Relaxed point defects in KSb (P21/c)

Each is one defect in a periodic cell, named by the atoms that it adds and removes. Nearby atoms may have rearranged, and its site needn't be the most stable one. Unless it was free, the lattice is the bulk crystal's, which may come from another functional.

One interstitial K atom (K25Sb24, charge +1), relaxed in r2SCAN+rVV10:
49
Lattice="-7.1493 6.932 -0.0085 -1.4858 0 -12.0998 -7.1493 -13.864 -0.0085" pbc="T T T"
K -7.047 -9.234 -11.746
K -7.113 -2.368 -11.669
Sb -6.94 -5.774 -10.658
Sb -14.188 -5.698 -10.654
Sb -7.258 1.068 -10.633
K -9.048 4.013 -10.596
K -11.062 -0.738 -10.079
K -4.216 -0.456 -9.968
K -11.136 -7.551 -9.939
Sb -5.249 2.875 -9.623
Sb -4.883 -4.195 -9.478
Sb -12.077 -4.139 -9.549
Sb -7.9 -7.616 -8.677
Sb -8.045 6.472 -8.559
Sb -7.919 -0.809 -8.547
K -9.036 -10.974 -8.19
K -8.878 -4.201 -8.1
K -8.912 2.407 -7.664
Sb -5.869 -9.24 -7.549
Sb -5.793 -2.349 -7.491
Sb -6.09 4.651 -7.528
K -5.849 -5.81 -6.414
K -13.045 -5.696 -6.418
K -5.68 1.131 -6.424
K -9.957 -8.103 -5.755
K -9.99 -1.215 -5.668
K -2.704 -1.284 -5.625
Sb -9.72 -11.711 -4.685
Sb -9.899 -4.638 -4.663
Sb -9.979 2.27 -4.434
K -6.839 -9.722 -4.058
K -6.822 -2.837 -4.058
K -6.865 4.075 -3.944
Sb -7.872 -6.262 -3.521
Sb -7.838 0.628 -3.542
Sb -7.736 -13.297 -3.427
Sb -10.707 -9.836 -2.792
Sb -10.798 -2.823 -2.623
Sb -3.706 -2.753 -2.481
K -4.754 -6.393 -2.074
K -11.698 -6.174 -2.145
K -4.642 0.688 -2.036
Sb -8.752 -8.146 -1.532
Sb -8.693 -1.275 -1.537
Sb -1.585 -1.208 -1.371
K -9.012 2.007 -0.59
K -8.621 -11.566 -0.416
K -8.636 -4.67 -0.41
K -12.135 -8.842 -0.015

One interstitial Sb atom (K24Sb25, charge +1), relaxed in r2SCAN+rVV10:
49
Lattice="-7.1493 6.932 -0.0085 -1.4858 0 -12.0998 -7.1493 -13.864 -0.0085" pbc="T T T"
K -7.17 -2.531 -12.01
K -7.209 -9.321 -11.827
K -7.183 4.705 -11.713
Sb -6.975 -5.835 -10.656
Sb -14.156 -5.703 -10.728
K -11.417 -1.134 -10.577
Sb -7.363 1.154 -10.423
K -11.113 -7.624 -10.157
K -4.022 -0.664 -10.087
Sb -12.03 -4.265 -9.571
Sb -4.867 -4.152 -9.637
Sb -5.108 2.761 -9.575
Sb -7.776 -1.355 -8.926
Sb -7.855 -7.72 -8.689
Sb -9.686 0.923 -8.735
Sb -7.88 6.443 -8.676
K -8.996 -11.068 -8.07
K -8.919 -4.436 -8.012
Sb -5.794 -9.318 -7.597
Sb -5.848 4.694 -7.613
Sb -5.651 -2.471 -7.463
K -9.233 3.804 -7.524
K -6.388 1.199 -6.722
K -5.665 -5.914 -6.489
K -12.959 -5.739 -6.418
K -9.92 -8.067 -5.693
K -9.847 -1.193 -5.741
K -3.07 -0.831 -5.387
Sb -9.872 -4.608 -4.606
Sb -9.919 -11.422 -4.543
Sb -9.866 2.377 -4.527
K -6.799 -9.647 -4.089
K -6.753 -2.829 -4.082
K -6.821 4.261 -4.032
Sb -7.778 -6.207 -3.555
Sb -7.752 0.727 -3.582
Sb -7.83 -13.064 -3.474
Sb -10.762 -2.74 -2.626
Sb -10.802 -9.612 -2.528
Sb -3.595 -2.738 -2.507
K -4.595 -6.266 -2.1
K -11.762 -6.21 -2.085
K -4.65 0.794 -1.982
Sb -8.626 -1.159 -1.637
Sb -8.664 -8.034 -1.52
Sb -1.564 -1.044 -1.434
K -8.664 -4.641 -0.468
K -8.658 2.254 -0.477
K -8.643 -11.469 -0.415

One interstitial Sb atom (K24Sb25, charge +3), relaxed in r2SCAN+rVV10:
49
Lattice="-7.1493 6.932 -0.0085 -1.4858 0 -12.0998 -7.1493 -13.864 -0.0085" pbc="T T T"
K -7.346 4.607 -11.771
K -7.009 -9.218 -11.681
K -6.978 -2.306 -11.75
Sb -14.266 -5.704 -10.676
Sb -6.896 -5.721 -10.722
Sb -7.259 1.086 -10.708
K -10.981 -0.635 -10.236
K -11.317 -7.701 -10.066
K -4.159 -0.631 -10.149
Sb -5.248 2.789 -9.672
Sb -4.879 -4.137 -9.594
Sb -12.207 -4.222 -9.438
Sb -8.166 6.29 -8.761
Sb -8.019 -7.484 -8.709
Sb -7.978 -0.776 -8.643
K -9.293 -11.03 -8.345
K -8.903 -4.136 -8.112
K -8.99 2.685 -8.099
Sb -5.872 -9.037 -7.674
Sb -6.165 4.627 -7.656
Sb -5.834 -2.305 -7.603
K -13.553 -5.571 -6.581
K -5.847 1.165 -6.571
K -5.736 -5.663 -6.536
Sb -8.264 -8.862 -5.874
K -9.899 -1.191 -5.657
K -2.732 -1.162 -5.687
K -11.285 -7.707 -5.372
Sb -9.816 -4.668 -4.617
Sb -9.901 2.257 -4.642
Sb -9.497 -11.361 -4.546
K -6.785 -2.793 -4.17
K -6.914 4.057 -4.009
Sb -7.85 -6.708 -3.788
Sb -7.748 0.703 -3.612
K -6.24 -10.11 -3.473
Sb -7.631 -13.292 -3.416
Sb -3.687 -2.823 -2.671
Sb -10.726 -9.748 -2.548
Sb -10.307 -2.943 -2.4
K -4.492 -6.388 -2.123
K -4.671 0.667 -2.048
K -11.574 -6.265 -1.875
Sb -8.589 -8.22 -1.484
Sb -1.68 -1.183 -1.518
Sb -8.38 -1.103 -1.509
K -8.712 2.301 -0.5
K -8.711 -11.653 -0.365
K -8.442 -4.777 -0.176

One interstitial Sb atom (K24Sb25, charge -1), loosely relaxed in r2SCAN+rVV10:
49
Lattice="-7.1493 6.932 -0.0085 -1.4858 0 -12.0998 -7.1493 -13.864 -0.0085" pbc="T T T"
K -7.207 -9.238 -12.002
K -7.058 -2.137 -11.751
K -7.229 4.532 -11.768
Sb -6.901 -5.508 -10.89
Sb -14.534 -5.998 -10.764
Sb -7.055 1.249 -10.654
K -11.463 -7.662 -10.113
Sb -12.282 -4.295 -10.103
K -4.005 -0.626 -9.962
K -11.566 -0.802 -9.766
Sb -4.956 2.755 -9.451
Sb -5.014 -4.041 -9.41
Sb -8.227 -7.458 -9.175
Sb -8.129 -0.591 -8.738
Sb -7.995 6.19 -8.534
K -8.913 -4.169 -8.302
K -8.599 -11.001 -8.131
K -8.952 2.794 -8.101
Sb -12.136 -3.438 -7.474
Sb -6.097 -2.114 -7.531
Sb -5.905 4.549 -7.477
Sb -6.734 -8.176 -7
K -5.952 1.194 -6.379
K -5.82 -5.183 -6.088
K -13.043 -6.26 -6.028
K -10.061 -1.12 -5.756
K -9.946 -8.128 -5.738
K -2.893 -1.157 -5.652
Sb -9.908 -11.62 -4.589
Sb -9.791 -4.753 -4.618
Sb -9.82 2.304 -4.586
K -6.888 -9.797 -4.003
K -6.995 -2.697 -3.956
K -6.933 4.154 -3.907
Sb -7.805 -6.345 -3.382
Sb -7.848 0.674 -3.371
Sb -7.94 -13.233 -3.299
Sb -10.77 -2.848 -2.69
Sb -10.872 -9.711 -2.644
Sb -3.749 -2.843 -2.606
K -4.586 -6.303 -2.155
K -11.736 -6.229 -2.001
K -4.65 0.695 -2.044
Sb -8.816 -8.178 -1.424
Sb -1.755 -1.265 -1.355
Sb -8.818 -1.208 -1.407
K -8.496 -4.649 -0.467
K -8.857 -11.571 -0.331
K -8.878 2.191 -0.267

One interstitial Sb atom (K24Sb25, charge -3), relaxed in r2SCAN+rVV10:
49
Lattice="-7.1493 6.932 -0.0085 -1.4858 0 -12.0998 -7.1493 -13.864 -0.0085" pbc="T T T"
K -7.085 -2.644 -11.944
K -6.999 -9.174 -11.775
K -6.776 4.092 -11.69
Sb -8.087 0.498 -11.273
Sb -13.941 -5.666 -10.723
Sb -7.063 -5.756 -10.627
Sb -2.411 -1.795 -10.196
K -11.287 -0.532 -10.067
K -11.056 -7.579 -10.006
K -5.084 -0.073 -10.004
Sb -11.965 -4.013 -9.525
Sb -4.842 -3.797 -9.448
Sb -4.747 3.042 -9.136
Sb -7.909 -7.636 -8.663
Sb -8.288 -0.814 -8.693
Sb -7.77 6.509 -8.561
K -8.402 2.612 -8.363
K -8.712 -11.024 -8.151
K -8.881 -4.222 -8.087
Sb -5.824 -9.159 -7.479
Sb -6.084 -2.176 -7.449
Sb -12.92 -8.981 -7.293
K -5.758 -5.682 -6.514
K -12.852 -5.6 -6.377
K -5.905 1.214 -6.339
K -2.81 -1.309 -6.022
K -9.841 -8.155 -5.74
K -9.918 -1.283 -5.665
Sb -9.889 -11.557 -4.729
Sb -9.777 2.154 -4.744
Sb -9.878 -4.799 -4.623
K -6.879 -9.786 -4.005
K -7.008 -2.797 -3.962
K -6.852 4.123 -3.961
Sb -7.871 -13.24 -3.654
Sb -7.744 -6.305 -3.481
Sb -7.804 0.641 -3.355
Sb -3.705 -2.825 -2.902
Sb -10.828 -2.915 -2.675
Sb -10.71 -9.792 -2.61
K -4.592 0.642 -2.151
K -11.834 -6.379 -2.112
K -4.53 -6.338 -2.13
Sb -1.695 -1.167 -1.608
Sb -8.655 -8.171 -1.456
Sb -8.681 -1.19 -1.279
K -8.773 -4.705 -0.416
K -8.968 2.498 -0.429
K -8.536 -11.721 -0.2

One interstitial Sb atom (K24Sb25, charge +2, atomic moments summing to 0.5 μB), relaxed in r2SCAN+rVV10:
49
Lattice="-7.1493 6.932 -0.0085 -1.4858 0 -12.0998 -7.1493 -13.864 -0.0085" pbc="T T T"
K -7.061 -9.213 -11.658
K -6.974 -2.308 -11.738
K -7.33 4.629 -11.746
Sb -14.292 -5.741 -10.703
Sb -6.919 -5.725 -10.716
Sb -7.23 1.102 -10.71
K -11.003 -0.65 -10.257
K -11.265 -7.685 -10.076
K -4.156 -0.648 -10.122
Sb -12.127 -4.268 -9.63
Sb -4.886 -4.142 -9.588
Sb -5.22 2.804 -9.65
Sb -7.944 -7.536 -8.666
Sb -7.979 -0.768 -8.653
Sb -8.168 6.326 -8.711
K -9.234 -10.985 -8.314
K -8.935 -4.169 -8.109
K -8.983 2.698 -8.108
Sb -5.77 -9.167 -7.754
Sb -5.866 -2.328 -7.583
Sb -6.152 4.648 -7.647
K -13.433 -5.539 -6.598
K -5.816 1.164 -6.574
K -5.717 -5.74 -6.539
Sb -8.101 -8.86 -5.777
K -9.92 -1.187 -5.678
K -2.753 -1.164 -5.677
K -11.158 -7.746 -5.411
Sb -9.55 -11.368 -4.572
Sb -9.932 -4.594 -4.565
Sb -9.903 2.259 -4.649
K -6.83 -2.836 -4.148
K -6.907 4.074 -4.014
Sb -7.942 -6.585 -3.75
Sb -7.741 0.707 -3.638
Sb -7.688 -13.299 -3.436
K -6.311 -10.161 -3.342
Sb -3.708 -2.837 -2.666
Sb -10.757 -9.764 -2.533
Sb -10.384 -2.82 -2.362
K -4.549 -6.364 -2.138
K -4.664 0.658 -2.072
K -11.615 -6.253 -1.877
Sb -8.653 -8.199 -1.473
Sb -1.688 -1.21 -1.511
Sb -8.361 -1.07 -1.505
K -8.72 2.297 -0.496
K -8.751 -11.675 -0.357
K -8.389 -4.759 -0.339

One interstitial Sb atom (K24Sb25, charge -2, atomic moments summing to 0.5 μB), relaxed in r2SCAN+rVV10:
49
Lattice="-7.1493 6.932 -0.0085 -1.4858 0 -12.0998 -7.1493 -13.864 -0.0085" pbc="T T T"
K -7.104 -2.604 -11.932
K -6.733 4.234 -11.761
K -7.052 -9.172 -11.731
Sb -7.999 0.578 -11.088
Sb -13.955 -5.658 -10.727
Sb -7.064 -5.758 -10.621
Sb -2.381 -1.9 -10.227
K -11.269 -0.546 -10.083
K -11.06 -7.562 -10.013
K -4.985 -0.129 -9.978
Sb -11.974 -4.012 -9.526
Sb -4.86 -3.847 -9.48
Sb -4.81 3.032 -9.232
Sb -7.922 -7.63 -8.649
Sb -8.254 -0.827 -8.644
Sb -7.8 6.476 -8.608
K -8.769 -11.023 -8.167
K -8.509 2.607 -8.2
K -8.888 -4.234 -8.061
Sb -5.839 -9.168 -7.484
Sb -6.043 -2.216 -7.457
Sb -12.924 -9.023 -7.338
K -5.76 -5.698 -6.527
K -12.871 -5.634 -6.419
K -5.866 1.205 -6.374
K -2.784 -1.269 -5.964
K -9.849 -8.147 -5.725
K -9.965 -1.258 -5.638
Sb -9.868 -11.575 -4.744
Sb -9.82 2.188 -4.722
Sb -9.875 -4.734 -4.575
K -6.86 -9.78 -4.017
K -6.941 -2.799 -4.015
K -6.847 4.12 -3.985
Sb -7.831 -13.226 -3.654
Sb -7.771 -6.301 -3.478
Sb -7.824 0.628 -3.429
Sb -3.696 -2.792 -2.856
Sb -10.711 -9.816 -2.646
Sb -10.826 -2.878 -2.598
K -11.81 -6.387 -2.103
K -4.582 -6.289 -2.102
K -4.602 0.638 -2.144
Sb -1.652 -1.16 -1.601
Sb -8.677 -8.185 -1.477
Sb -8.759 -1.221 -1.404
K -8.924 2.452 -0.467
K -8.731 -4.72 -0.38
K -8.539 -11.716 -0.246

K in place of one Sb atom (K25Sb23, charge +2), relaxed in r2SCAN+rVV10:
48
Lattice="-7.1493 6.932 -0.0085 -1.4858 0 -12.0998 -7.1493 -13.864 -0.0085" pbc="T T T"
K -7.034 -9.02 -11.764
K -7.037 -2.309 -11.665
K -7.088 4.437 -11.658
Sb -7.016 -5.748 -10.553
Sb -6.972 1.158 -10.547
K -11.005 -7.728 -9.991
K -11.063 -0.605 -10.017
K -3.922 -0.666 -9.888
Sb -12.727 -4.692 -9.592
Sb -4.918 -4.155 -9.463
Sb -5.006 2.824 -9.274
Sb -14.536 -7.007 -8.986
Sb -7.836 -7.666 -8.567
Sb -7.879 -0.726 -8.581
K -9.12 -4.109 -8.195
K -8.956 -11.028 -7.97
K -8.911 2.67 -7.979
Sb -12.92 -2.511 -7.705
Sb -5.815 -2.319 -7.454
Sb -6.061 4.799 -7.473
K -5.915 -5.718 -6.381
K -5.843 1.126 -6.285
K -12.902 -5.696 -6.186
K -9.848 -8.143 -5.72
K -9.962 -1.152 -5.662
K -2.564 -1.121 -5.74
Sb -9.64 -4.588 -4.671
Sb -9.833 -11.609 -4.534
Sb -9.928 2.366 -4.52
K -6.836 -9.65 -3.996
K -6.745 -2.739 -3.963
K -6.959 4.18 -3.941
Sb -7.771 -6.303 -3.368
Sb -7.927 0.661 -3.429
Sb -7.775 -13.083 -3.268
Sb -10.929 -9.732 -2.688
K -11.555 -6.412 -2.73
Sb -10.78 -2.912 -2.604
Sb -3.585 -2.696 -2.501
K -4.744 0.593 -2.093
K -4.561 -6.2 -1.992
Sb -8.9 -8.131 -1.434
Sb -8.78 -1.237 -1.429
Sb -1.53 -1.127 -1.305
K -9.361 -11.536 -0.358
K -8.659 -4.663 -0.31
K -8.681 2.27 -0.344
K -13.232 -5.76 -0.06

K in place of one Sb atom (K25Sb23, charge -2), loosely relaxed in r2SCAN+rVV10:
48
Lattice="-7.1493 6.932 -0.0085 -1.4858 0 -12.0998 -7.1493 -13.864 -0.0085" pbc="T T T"
K -7.022 -9.167 -11.88
K -7.064 -2.224 -11.724
K -7.285 4.564 -11.675
Sb -7.101 -5.616 -10.777
Sb -14.419 -5.798 -10.661
Sb -7.023 1.251 -10.62
K -11.433 -7.605 -10.313
K -11.277 -0.656 -10.033
K -4.034 -0.625 -10.038
Sb -12.215 -4.214 -9.662
Sb -4.996 -4.053 -9.542
Sb -4.797 2.864 -9.482
Sb -8.004 -0.605 -8.658
Sb -8.005 6.146 -8.608
K -8.275 -7.658 -8.334
K -9.072 -3.908 -8.284
K -8.957 2.793 -8.104
K -8.808 -11.315 -7.858
Sb -5.952 -2.238 -7.493
Sb -5.821 4.664 -7.488
Sb -12.703 -2.53 -7.364
K -12.861 -5.846 -6.54
K -5.667 -5.749 -6.512
K -5.848 1.216 -6.467
K -9.843 -1.203 -5.675
K -2.834 -1.14 -5.643
K -10.274 -8.228 -5.351
Sb -9.897 -4.749 -4.865
Sb -9.862 2.322 -4.617
Sb -9.929 -11.558 -4.46
K -6.716 -9.772 -4.068
K -6.939 -2.829 -4.008
K -6.846 4.163 -3.981
Sb -7.806 -6.356 -3.758
Sb -7.788 -13.165 -3.468
Sb -7.786 0.739 -3.479
Sb -10.624 -2.809 -2.645
Sb -3.678 -2.761 -2.617
Sb -10.832 -9.737 -2.368
K -4.635 -6.262 -2.111
K -11.698 -6.149 -2.033
K -4.668 0.657 -1.962
Sb -8.63 -8.07 -1.557
Sb -1.597 -1.168 -1.47
Sb -8.614 -1.094 -1.41
K -8.504 -4.615 -0.488
K -8.645 -11.545 -0.361
K -8.82 2.291 -0.368

K in place of one Sb atom (K25Sb23, charge +1, atomic moments summing to 0.4 μB), relaxed in r2SCAN+rVV10:
48
Lattice="-7.1493 6.932 -0.0085 -1.4858 0 -12.0998 -7.1493 -13.864 -0.0085" pbc="T T T"
K -7.104 -8.917 -11.776
K -14.609 -5.766 -11.77
K -7.014 -2.286 -11.695
K -7.088 4.343 -11.702
Sb -7.015 -5.667 -10.593
Sb -6.936 1.115 -10.587
K -11.131 -0.668 -10.013
K -11.239 -7.582 -9.921
K -3.928 -0.751 -9.909
Sb -12.452 -4.18 -9.569
Sb -4.915 -4.147 -9.447
Sb -4.881 2.735 -9.387
Sb -7.685 6.304 -8.803
Sb -7.99 -7.53 -8.623
Sb -7.912 -0.704 -8.603
K -9.067 -4.059 -8.162
K -8.828 -11.129 -8.078
K -8.865 2.729 -8.064
Sb -5.911 -9.18 -7.565
Sb -5.885 -2.327 -7.451
Sb -5.916 4.578 -7.438
K -12.961 -5.742 -6.399
K -5.933 -5.711 -6.375
K -5.795 1.097 -6.339
K -9.834 -8.13 -5.734
K -9.957 -1.152 -5.676
K -2.629 -1.178 -5.73
Sb -9.81 -11.61 -4.551
Sb -9.739 -4.585 -4.647
Sb -9.881 2.332 -4.566
K -6.849 -9.653 -3.956
K -6.77 -2.769 -3.955
K -6.908 4.133 -3.962
Sb -7.882 0.638 -3.443
Sb -7.728 -13.094 -3.307
Sb -7.819 -6.262 -3.349
Sb -10.894 -9.716 -2.692
K -11.615 -6.391 -2.611
Sb -10.803 -2.887 -2.572
Sb -3.557 -2.735 -2.541
K -4.678 0.576 -2.124
K -4.568 -6.203 -2.045
Sb -8.906 -8.086 -1.393
Sb -8.773 -1.214 -1.432
Sb -1.493 -1.145 -1.351
K -9.26 -11.549 -0.426
K -8.65 -4.595 -0.261
K -8.689 2.238 -0.321

K in place of one Sb atom (K25Sb23, charge -1, atomic moments summing to 0.4 μB), relaxed in r2SCAN+rVV10:
48
Lattice="-7.1493 6.932 -0.0085 -1.4858 0 -12.0998 -7.1493 -13.864 -0.0085" pbc="T T T"
K -7.025 -9.164 -11.858
K -7.06 -2.234 -11.728
K -7.291 4.569 -11.673
Sb -7.116 -5.618 -10.781
Sb -14.385 -5.783 -10.646
Sb -6.994 1.244 -10.621
K -11.411 -7.609 -10.332
K -11.27 -0.661 -10.032
K -4.006 -0.649 -10.038
Sb -12.194 -4.208 -9.662
Sb -5 -4.087 -9.555
Sb -4.834 2.845 -9.504
Sb -7.976 -0.597 -8.658
Sb -7.97 6.167 -8.59
K -8.267 -7.641 -8.317
K -9.071 -3.883 -8.275
K -8.952 2.804 -8.107
K -8.831 -11.301 -7.859
Sb -5.936 -2.263 -7.524
Sb -5.801 4.662 -7.502
Sb -12.715 -2.528 -7.376
K -12.877 -5.834 -6.519
K -5.626 -5.759 -6.503
K -5.854 1.202 -6.455
K -9.851 -1.184 -5.684
K -2.832 -1.141 -5.639
K -10.278 -8.196 -5.329
Sb -9.892 -4.675 -4.773
Sb -9.852 2.327 -4.607
Sb -9.944 -11.553 -4.453
K -6.756 -9.773 -4.102
K -6.878 -2.816 -4.05
K -6.845 4.164 -3.984
Sb -7.811 -6.343 -3.745
Sb -7.804 -13.156 -3.469
Sb -7.792 0.722 -3.477
Sb -10.707 -2.816 -2.65
Sb -3.668 -2.763 -2.607
Sb -10.823 -9.737 -2.368
K -4.653 -6.24 -2.107
K -11.721 -6.179 -2.009
K -4.661 0.653 -1.966
Sb -8.622 -8.078 -1.559
Sb -8.681 -1.159 -1.486
Sb -1.6 -1.164 -1.474
K -8.513 -4.626 -0.493
K -8.643 -11.551 -0.356
K -8.809 2.261 -0.381

Sb in place of one K atom (K23Sb25, charge +2), relaxed in r2SCAN+rVV10:
48
Lattice="-7.1493 6.932 -0.0085 -1.4858 0 -12.0998 -7.1493 -13.864 -0.0085" pbc="T T T"
K -7.102 -2.261 -11.759
K -7.19 4.596 -11.731
Sb -6.987 -9.328 -11.387
Sb -7.117 -5.926 -10.687
Sb -14.165 -5.624 -10.725
Sb -7.138 1.148 -10.6
K -11.204 -7.63 -10.205
K -4.053 -0.687 -10.128
K -11.04 -0.579 -10.142
Sb -12.145 -3.853 -9.765
Sb -5.056 -4.237 -9.655
Sb -5.053 2.77 -9.523
Sb -7.976 -7.965 -8.85
Sb -7.963 6.359 -8.693
Sb -7.952 -0.728 -8.585
K -8.931 -4.184 -8.118
K -9.019 2.791 -8.09
K -9.068 -11.18 -7.994
Sb -5.874 -2.407 -7.603
Sb -5.94 4.711 -7.604
Sb -5.861 -9.267 -7.472
K -5.737 -5.788 -6.469
K -13.04 -5.759 -6.386
K -5.876 1.155 -6.414
K -2.779 -1.164 -5.651
K -9.99 -8.114 -5.642
K -9.92 -1.175 -5.593
Sb -9.842 2.298 -4.566
Sb -9.919 -11.5 -4.526
Sb -9.98 -4.619 -4.528
K -6.803 -2.783 -4.051
K -6.796 4.158 -3.997
K -6.812 -9.74 -3.907
Sb -7.809 -6.235 -3.608
Sb -7.85 -13.158 -3.491
Sb -7.786 0.648 -3.492
Sb -3.628 -2.78 -2.574
Sb -10.751 -9.658 -2.49
Sb -10.807 -2.754 -2.432
K -11.828 -6.256 -2.048
K -4.637 -6.319 -2.042
K -4.585 0.72 -1.992
Sb -8.664 -7.981 -1.501
Sb -1.562 -1.14 -1.471
Sb -8.661 -1.153 -1.446
K -8.523 -4.607 -0.519
K -8.647 2.312 -0.48
K -8.533 -11.419 -0.388

Sb in place of one K atom (K23Sb25, charge -2), relaxed in r2SCAN+rVV10:
48
Lattice="-7.1493 6.932 -0.0085 -1.4858 0 -12.0998 -7.1493 -13.864 -0.0085" pbc="T T T"
Sb -6.721 -9.709 -11.992
K -7.157 4.487 -11.776
K -7.033 -2.23 -11.658
Sb -14.499 -6.142 -10.666
Sb -6.993 -5.655 -10.617
Sb -7.142 1.161 -10.614
K -11.188 -7.679 -10.166
K -11.379 -0.779 -10.24
K -3.922 -0.639 -10.026
Sb -12.509 -4.212 -9.934
Sb -4.97 2.701 -9.585
Sb -4.977 -4.043 -9.457
Sb -7.941 -7.547 -8.666
Sb -8.09 -0.677 -8.607
Sb -7.951 6.049 -8.432
K -8.88 -11.064 -8.233
K -9.107 -4.1 -8.231
K -8.956 2.72 -7.992
Sb -5.946 -9.181 -7.553
Sb -5.982 -2.209 -7.477
Sb -5.755 4.507 -7.488
K -12.987 -5.761 -6.494
K -5.919 -5.685 -6.463
K -5.81 1.156 -6.454
K -9.817 -8.142 -5.735
K -10.04 -1.181 -5.552
K -2.877 -1.143 -5.574
Sb -9.938 -4.73 -4.862
Sb -9.839 -11.539 -4.59
Sb -9.951 2.311 -4.517
K -6.931 -2.774 -4.001
K -6.834 4.225 -4.035
K -6.671 -9.722 -3.885
Sb -7.829 -6.222 -3.617
Sb -7.801 -13.184 -3.474
Sb -7.753 0.806 -3.523
Sb -10.777 -9.655 -2.6
Sb -3.72 -2.76 -2.52
Sb -10.602 -2.731 -2.258
K -11.718 -6.059 -1.996
K -4.592 0.77 -1.982
K -4.691 -6.402 -1.9
Sb -8.72 -7.975 -1.557
Sb -1.611 -1.132 -1.445
Sb -8.446 -0.947 -1.379
K -8.405 -11.337 -0.418
K -8.46 -4.603 -0.434
K -8.764 2.362 -0.347

Sb in place of one K atom (K23Sb25, charge -4), relaxed in r2SCAN+rVV10:
48
Lattice="-7.1493 6.932 -0.0085 -1.4858 0 -12.0998 -7.1493 -13.864 -0.0085" pbc="T T T"
K -7.106 -2.501 -11.792
K -6.994 4.332 -11.655
K -7.009 -9.254 -11.634
Sb -7.559 0.772 -11.015
Sb -14.127 -5.793 -10.694
Sb -6.945 -5.79 -10.535
K -11.043 -0.651 -10.091
K -4.282 -0.527 -10.066
K -11.071 -7.656 -10.024
Sb -12.022 -4.249 -9.535
Sb -4.89 -4.046 -9.507
Sb -4.731 2.897 -9.293
Sb -8.168 6.155 -8.899
Sb -7.975 -0.791 -8.642
Sb -8.008 -8.042 -8.534
K -8.811 2.666 -8.254
K -8.854 -4.244 -8.086
Sb -9.575 -10.705 -7.66
Sb -6.086 4.816 -7.568
Sb -12.812 -2.321 -7.523
Sb -5.829 -2.289 -7.438
K -13.8 -5.583 -6.686
K -5.813 -5.839 -6.601
K -5.8 1.265 -6.46
K -10.294 -7.859 -5.717
K -9.836 -1.157 -5.673
K -2.672 -1.094 -5.73
Sb -9.878 -11.385 -4.802
Sb -9.91 -4.576 -4.623
Sb -9.78 2.267 -4.616
K -6.9 -9.716 -4.094
K -6.788 -2.762 -4.003
K -6.751 4.211 -3.996
Sb -7.777 -6.173 -3.58
Sb -7.707 0.697 -3.42
Sb -7.879 -13.268 -3.28
Sb -10.734 -9.566 -2.581
Sb -3.574 -2.786 -2.603
Sb -10.805 -2.735 -2.615
K -11.77 -6.229 -2.053
K -4.345 0.708 -2.101
K -4.611 -6.251 -2.027
Sb -8.583 -8.015 -1.496
Sb -8.656 -1.195 -1.426
Sb -1.432 -1.382 -1.282
K -8.651 -4.645 -0.417
K -8.826 2.238 -0.359
K -8.573 -11.49 -0.3

Sb in place of one K atom (K23Sb25, charge +1, atomic moments summing to 0.4 μB), relaxed in r2SCAN+rVV10:
48
Lattice="-7.1493 6.932 -0.0085 -1.4858 0 -12.0998 -7.1493 -13.864 -0.0085" pbc="T T T"
Sb -6.861 -9.51 -11.656
K -7.058 -2.22 -11.719
K -7.208 4.566 -11.716
Sb -6.985 -5.667 -10.718
Sb -14.338 -5.805 -10.634
Sb -7.127 1.159 -10.605
K -11.264 -7.644 -10.189
K -11.176 -0.618 -10.165
K -3.987 -0.657 -10.052
Sb -12.26 -4.025 -9.8
Sb -5.005 2.739 -9.554
Sb -4.984 -4.107 -9.505
Sb -7.911 -7.909 -9.138
Sb -8.016 -0.692 -8.599
Sb -7.923 6.189 -8.539
K -8.958 -4.138 -8.183
K -9.024 -11.159 -8.033
K -8.946 2.764 -8.028
Sb -5.913 -9.242 -7.595
Sb -5.937 -2.29 -7.5
Sb -5.815 4.595 -7.52
K -5.805 -5.785 -6.501
K -13.052 -5.768 -6.4
K -5.851 1.148 -6.416
K -9.909 -8.114 -5.71
K -9.929 -1.169 -5.625
K -2.82 -1.159 -5.6
Sb -9.993 -4.629 -4.556
Sb -9.901 -11.506 -4.538
Sb -9.89 2.302 -4.531
K -6.813 -2.788 -4.027
K -6.816 4.162 -3.99
K -6.806 -9.727 -3.936
Sb -7.821 -6.216 -3.613
Sb -7.838 -13.159 -3.469
Sb -7.798 0.674 -3.489
Sb -10.752 -9.634 -2.522
Sb -3.651 -2.772 -2.53
Sb -10.793 -2.746 -2.438
K -4.659 -6.334 -2.014
K -11.823 -6.213 -1.979
K -4.583 0.742 -1.984
Sb -8.665 -7.966 -1.516
Sb -8.636 -1.148 -1.452
Sb -1.576 -1.133 -1.442
K -8.48 -4.594 -0.493
K -8.505 -11.39 -0.387
K -8.735 2.298 -0.413

Sb in place of one K atom (K23Sb25, charge -1, atomic moments summing to 0.5 μB), relaxed in r2SCAN+rVV10:
48
Lattice="-7.1493 6.932 -0.0085 -1.4858 0 -12.0998 -7.1493 -13.864 -0.0085" pbc="T T T"
Sb -6.647 -9.765 -12.076
K -7.167 4.513 -11.752
K -7.04 -2.23 -11.661
Sb -14.461 -6.054 -10.625
Sb -7.038 -5.657 -10.605
Sb -7.137 1.159 -10.608
K -11.194 -7.687 -10.177
K -11.357 -0.725 -10.238
K -3.942 -0.642 -10.019
Sb -12.431 -4.177 -9.903
Sb -4.976 2.717 -9.597
Sb -4.997 -4.063 -9.459
Sb -7.972 -7.591 -8.707
Sb -8.091 -0.678 -8.611
Sb -7.944 6.07 -8.446
K -8.949 -11.085 -8.176
K -9.088 -4.103 -8.162
K -8.956 2.734 -7.996
Sb -5.936 -9.243 -7.634
Sb -5.984 -2.222 -7.482
Sb -5.761 4.517 -7.493
K -13.012 -5.79 -6.457
K -5.896 -5.728 -6.489
K -5.807 1.155 -6.461
K -9.848 -8.106 -5.709
K -2.872 -1.154 -5.578
K -9.992 -1.14 -5.622
Sb -9.956 -4.668 -4.686
Sb -9.851 -11.533 -4.59
Sb -9.946 2.307 -4.512
K -6.863 -2.765 -4.013
K -6.832 4.195 -4.028
K -6.72 -9.729 -3.921
Sb -7.811 -6.207 -3.585
Sb -7.809 -13.188 -3.488
Sb -7.758 0.773 -3.53
Sb -10.768 -9.648 -2.598
Sb -3.691 -2.77 -2.506
Sb -10.632 -2.674 -2.38
K -11.775 -6.14 -1.975
K -4.579 0.767 -1.983
K -4.685 -6.351 -1.866
Sb -8.696 -7.991 -1.55
Sb -1.593 -1.129 -1.445
Sb -8.484 -0.978 -1.407
K -8.49 -4.589 -0.45
K -8.415 -11.358 -0.415
K -8.749 2.36 -0.348
